Relaxed structures: Hf4Ni3P8

The amount of Te in Hf4Ni3P8 was varied, by putting it in place of one P atom (site 3 of 4) in cells of 30 and 15 atoms. In each cell the atoms and the lattice relaxed.

Hf4Ni3P8 (P-4m2), relaxed in r2SCAN:
{"group": "P-4m2", "cell": {"a": 3.572, "c": 17.372}, "sites": [["Hf", "2g", 0, 0.5, 0.1373], ["Hf", "2g", 0, 0.5, 0.6277], ["Ni", "1a", 0, 0, 0], ["Ni", "1b", 0.5, 0.5, 0], ["Ni", "1c", 0.5, 0.5, 0.5], ["P", "2e", 0, 0, 0.2546], ["P", "2f", 0.5, 0.5, 0.2546], ["P", "2g", 0, 0.5, 0.4284], ["P", "2g", 0, 0.5, 0.9198]]}

Hf4Ni3P8 (P-4m2), relaxed in PBEsol:
{"group": "P-4m2", "cell": {"a": 3.553, "c": 17.181}, "sites": [["Hf", "2g", 0, 0.5, 0.1371], ["Hf", "2g", 0, 0.5, 0.6276], ["Ni", "1a", 0, 0, 0], ["Ni", "1b", 0.5, 0.5, 0], ["Ni", "1c", 0.5, 0.5, 0.5], ["P", "2e", 0, 0, 0.2547], ["P", "2f", 0.5, 0.5, 0.2546], ["P", "2g", 0, 0.5, 0.4278], ["P", "2g", 0, 0.5, 0.9188]]}

Hf4Ni3P8 (P-4m2), relaxed in HSE06:
{"group": "P-4m2", "cell": {"a": 3.567, "c": 17.302}, "sites": [["Hf", "2g", 0, 0.5, 0.1364], ["Hf", "2g", 0, 0.5, 0.6272], ["Ni", "1a", 0, 0, 0], ["Ni", "1b", 0.5, 0.5, 0], ["Ni", "1c", 0.5, 0.5, 0.5], ["P", "2e", 0, 0, 0.2545], ["P", "2f", 0.5, 0.5, 0.2545], ["P", "2g", 0, 0.5, 0.4282], ["P", "2g", 0, 0.5, 0.9197]]}

Te substituting for P (site 3 of 4) in Hf4Ni3P8 (P-4m2), 6.25% Te, relaxed in r2SCAN:
30
Lattice="-3.603 3.5685 0 -3.603 -3.5685 0 3.603 0 17.7318" pbc="T T T"
P -5.405 0 1.366
P -1.802 0 1.366
Hf -3.603 -1.784 2.349
Hf -3.603 1.784 2.369
P -1.821 -1.784 4.382
P -3.603 -0.022 4.394
P 0 0.022 4.394
P -1.782 1.784 4.382
Hf -5.404 0 6.377
Hf -1.801 0 6.377
P -3.603 1.784 7.377
Te -3.603 -1.784 7.714
Ni -1.516 -1.784 9.013
Ni -2.087 1.784 9.013
P -1.802 0 10.292
P 1.802 0 10.292
Hf 0 1.784 11.248
Hf 0 -1.784 11.302
P -1.84 -1.784 13.306
P -3.603 -0.03 13.31
P 0 0.03 13.31
P -1.763 1.784 13.306
Hf -1.802 0 15.335
Hf 1.801 0 15.335
P 0 -1.784 16.326
P 0 1.784 16.342
Ni -1.799 -1.784 17.713
Ni -3.603 0.002 17.72
Ni 0 -0.002 17.72
Ni -1.804 1.784 17.713

Te substituting for P (site 3 of 4) in Hf4Ni3P8 (P-4m2), 6.25% Te, relaxed in PBEsol:
30
Lattice="-3.5844 3.5471 0 -3.5844 -3.5471 0 3.5844 0 17.516" pbc="T T T"
P -5.377 0 1.37
P -1.792 0 1.37
Hf -3.584 -1.774 2.327
Hf -3.584 1.774 2.337
P -1.802 -1.774 4.337
P -1.783 1.774 4.337
P -3.584 -0.014 4.351
P 0 0.014 4.351
Hf -5.377 0 6.324
Hf -1.792 0 6.324
P -3.584 1.774 7.269
Te -3.584 -1.774 7.639
Ni -1.501 -1.774 8.886
Ni -2.083 1.774 8.886
P -1.792 0 10.168
P 1.792 0 10.168
Hf 0 1.774 11.099
Hf 0 -1.774 11.151
P -1.818 -1.774 13.135
P -3.584 -0.019 13.139
P 0 0.019 13.139
P -1.766 1.774 13.135
Hf -1.792 0 15.147
Hf 1.792 0 15.147
P 0 -1.774 16.109
P 0 1.774 16.12
Ni -1.79 -1.774 17.496
Ni -3.584 0.001 17.506
Ni 0 -0.001 17.506
Ni -1.794 1.774 17.496

Te substituting for P (site 3 of 4) in Hf4Ni3P8 (P-4m2), 6.25% Te, relaxed in HSE06:
30
Lattice="-3.6039 3.5615 0 -3.6039 -3.5615 0 3.6039 0 17.6313" pbc="T T T"
P -5.406 0 1.359
P -1.802 0 1.359
Hf -3.604 -1.781 2.32
Hf -3.604 1.781 2.343
P -1.828 -1.781 4.361
P -3.604 -0.027 4.374
P 0 0.027 4.374
P -1.776 1.781 4.361
Hf -5.406 0 6.362
Hf -1.802 0 6.362
P -3.604 1.781 7.336
Te -3.604 -1.781 7.674
Ni -1.531 -1.781 8.952
Ni -2.073 1.781 8.952
P -1.802 0 10.238
P 1.802 0 10.238
Hf 0 -1.781 11.23
Hf 0 1.781 11.158
P -1.854 -1.781 13.225
P -3.604 -0.04 13.232
P 0 0.04 13.232
P -1.75 1.781 13.225
Hf -1.802 0 15.262
Hf 1.802 0 15.262
P 0 -1.781 16.23
P 0 1.781 16.248
Ni -1.8 -1.781 17.62
Ni 1.8 -1.781 17.62
Ni -3.604 0.001 17.612
Ni 0 -0.001 17.612

Te substituting for P (site 3 of 4) in Hf4Ni3P8 (P-4m2), 12.5% Te, relaxed in r2SCAN:
15
Lattice="3.6286 0 0 0 3.5849 0 0 0 18.122" pbc="T T T"
P 1.814 0 1.336
Hf 0 1.792 2.297
P 0 0 4.347
P 1.814 1.792 4.336
Hf 1.814 0 6.276
Te 0 1.792 7.696
Ni 1.814 1.792 9.439
P 1.814 0 10.677
Hf 0 1.792 11.653
P 0 0 13.693
P 1.814 1.792 13.691
Hf 1.814 0 15.721
P 0 1.792 16.707
Ni 0 0 18.079
Ni 1.814 1.792 18.087

Te substituting for P (site 3 of 4) in Hf4Ni3P8 (P-4m2), 12.5% Te, relaxed in PBEsol:
15
Lattice="3.6094 0 0 0 3.5606 0 0 0 17.8995" pbc="T T T"
P 1.805 0 1.34
Hf 0 1.78 2.273
P 0 0 4.304
P 1.805 1.78 4.29
Hf 1.805 0 6.23
Te 0 1.78 7.608
Ni 1.805 1.78 9.301
P 1.805 0 10.551
Hf 0 1.78 11.496
P 0 0 13.515
P 1.805 1.78 13.512
Hf 1.805 0 15.525
P 0 1.78 16.48
Ni 0 0 17.859
Ni 1.805 1.78 17.861

Te substituting for P (site 3 of 4) in Hf4Ni3P8 (P-4m2), 12.5% Te, relaxed in HSE06:
15
Lattice="3.6243 0 0 0 3.5747 0 0 0 18.0507" pbc="T T T"
P 1.812 0 1.337
Hf 0 1.787 2.276
P 0 0 4.335
P 1.812 1.787 4.323
Hf 1.812 0 6.271
Te 0 1.787 7.661
Ni 1.812 1.787 9.381
P 1.812 0 10.641
Hf 0 1.787 11.592
P 0 0 13.639
P 1.812 1.787 13.635
Hf 1.812 0 15.672
P 0 1.787 16.637
Ni 0 0 18.006
Ni 1.812 1.787 18.025
